Relaxed structures from a DFT study of Si substituting for Co at the coincidence interface of B20 CoSi(001) with Ru(0001)

They can include metastable forms and reference structures, such as a clean host or a free molecule. Learned potentials proposed many of the starting structures, and made any amorphous part.

A slab (Co59Ru60Si61, net moment 3.1 μB), relaxed in r2SCAN with the first 35 atoms held:
180
Lattice="8.7644 4.3822 0 -4.3822 8.7644 0 0 0 33.05" pbc="T T F"
Ru 1.381 4.234 12.715
Ru 6.152 5.039 12.69
Ru -1.704 7.624 12.703
Ru 2.967 8.652 12.695
Ru 4.85 10.353 12.693
Ru 2.334 11.246 12.71
Ru 2.068 1.656 12.791
Ru 4.05 3.344 12.825
Ru -1.215 5.095 12.826
Ru 0.808 6.862 12.789
Ru 5.459 7.745 12.759
Ru -0.606 2.473 12.948
Ru 0.221 9.456 12.897
Ru 3.491 5.972 13.019
Ru 4.301 12.973 13.023
Si -2.846 5.906 14.739
Co 2.367 3.61 14.833
Co 6.685 3.731 14.821
Si 1.518 5.778 14.766
Si 5.727 5.969 14.778
Co 2.265 7.986 14.801
Co -2.191 8.228 14.836
Si 1.44 10.272 14.757
Si 1.256 1.531 14.917
Co 6.71 8.083 14.86
Si 0.047 8.065 15.22
Si 0.102 3.701 15.255
Si 4.454 8.05 15.285
Si 4.497 3.641 15.475
Co 3.595 10.253 15.525
Si 4.423 12.406 15.517
Co -0.761 5.935 15.567
Co -0.76 10.262 15.617
Co 3.602 5.895 15.703
Co 7.911 5.92 15.659
Ru 3.559 1.848 6.515
Ru 0.938 2.722 6.538
Ru -1.685 3.59 6.514
Ru 5.607 3.609 6.527
Ru 2.986 4.474 6.525
Ru 0.352 5.345 6.526
Ru 7.66 5.352 6.518
Ru -2.261 6.231 6.516
Ru 5.024 6.222 6.523
Ru 2.401 7.101 6.514
Ru -0.224 7.974 6.512
Ru -2.86 8.87 6.523
Ru 4.44 8.851 6.514
Ru 1.824 9.736 6.506
Ru 3.861 11.489 6.497
Ru 0.264 9.476 8.542
Ru 4.935 10.357 8.539
Ru 2.021 1.57 8.588
Ru -0.616 2.453 8.569
Ru 4.048 3.336 8.559
Ru 1.441 4.206 8.585
Ru -1.198 5.064 8.564
Ru 6.12 5.086 8.575
Ru 3.47 5.956 8.578
Ru 0.857 6.834 8.563
Ru -1.781 7.71 8.556
Ru 5.536 7.702 8.555
Ru 2.885 8.577 8.551
Ru 2.316 11.214 8.555
Ru 4.367 12.985 8.56
Ru 5.598 3.591 10.648
Ru -0.217 8.007 10.644
Ru 4.456 8.858 10.617
Ru 3.862 11.544 10.65
Ru 3.6 1.861 10.687
Ru 0.914 2.722 10.715
Ru -1.683 3.592 10.719
Ru 3.012 4.502 10.732
Ru 0.328 5.379 10.673
Ru 7.723 5.372 10.716
Ru -2.267 6.214 10.656
Ru 5.006 6.242 10.69
Ru 2.413 7.102 10.719
Ru -2.85 8.847 10.721
Ru 1.802 9.728 10.663
Co 1.347 4.91 16.892
Co 5.728 4.955 16.925
Si -2.145 7.191 16.929
Co 1.353 9.299 16.872
Co 5.713 9.343 16.878
Si 2.245 11.55 16.941
Si 2.249 2.776 16.978
Si 2.22 7.156 16.967
Si 6.597 7.202 16.971
Co -3.053 9.343 16.97
Si -0.788 4.983 17.713
Si -0.775 9.348 17.738
Si 3.592 9.356 17.721
Co 0.1 2.741 17.844
Co 4.498 2.719 17.818
Si 3.605 4.975 17.787
Si 7.958 4.989 17.771
Co 0.095 7.106 17.82
Co 4.467 11.488 17.806
Co 4.485 7.124 17.851
Co 2.275 3.666 19.1
Co 6.655 3.656 19.09
Si 1.399 5.797 19.149
Co -2.101 8.037 19.089
Co 2.272 8.047 19.085
Co 6.657 8.065 19.089
Si 1.408 10.174 19.142
Si 5.785 10.189 19.136
Si 1.404 1.423 19.165
Si 5.786 5.806 19.163
Si 0.029 3.619 19.969
Si 4.423 3.608 19.967
Co -0.842 5.85 20.008
Co 3.541 5.851 20.021
Co 7.92 5.855 20.02
Si 0.036 7.992 19.957
Si 4.413 8.003 19.97
Co -0.833 10.234 20.007
Co 3.544 10.232 20.009
Si 4.417 12.372 19.955
Si 2.226 2.793 21.342
Co 1.353 4.935 21.299
Co 5.739 4.932 21.3
Si -2.165 7.169 21.331
Si 2.228 7.175 21.342
Si 6.611 7.18 21.349
Co -3.033 9.311 21.289
Co 1.355 9.312 21.295
Co 5.741 9.32 21.299
Si 2.225 11.551 21.34
Si -0.796 9.368 22.129
Co 4.47 2.741 22.206
Co 0.079 2.751 22.212
Si -0.786 4.988 22.161
Si 3.598 4.981 22.155
Si 7.978 4.976 22.151
Co 0.081 7.117 22.197
Co 4.471 7.139 22.208
Si 3.592 9.364 22.157
Co 4.46 11.502 22.21
Si 1.393 1.431 23.547
Co 2.271 3.666 23.481
Co 6.668 3.66 23.492
Si 5.787 5.812 23.544
Co -2.117 8.05 23.473
Co 2.284 8.05 23.501
Co 6.692 8.061 23.507
Si 1.4 5.81 23.561
Si 1.401 10.198 23.569
Si 5.787 10.19 23.558
Si 4.403 3.617 24.349
Si 0.018 8.046 24.258
Si 0.059 3.617 24.367
Co 3.551 5.841 24.363
Co 7.925 5.825 24.375
Si 4.438 7.999 24.358
Co -0.855 10.233 24.364
Co 3.533 10.21 24.408
Si 4.402 12.364 24.367
Co -0.827 5.907 24.457
Co 5.758 4.899 25.642
Co 1.33 4.986 25.721
Co 1.281 9.218 25.694
Co -2.987 9.28 25.667
Co 5.769 9.292 25.683
Si -2.208 7.147 25.845
Si 2.363 7.184 25.83
Si 2.251 2.821 25.9
Si 6.632 7.071 25.91
Si 2.25 11.508 25.93
Co 0.076 2.665 26.463
Co 4.452 2.757 26.506
Si 3.608 4.94 26.537
Si 7.987 4.899 26.539
Co 4.468 7.088 26.501
Co 4.418 11.464 26.517
Si -0.873 4.714 26.572
Si 0.135 6.952 26.578
Si 3.615 9.295 26.59
Si -0.861 9.468 26.561
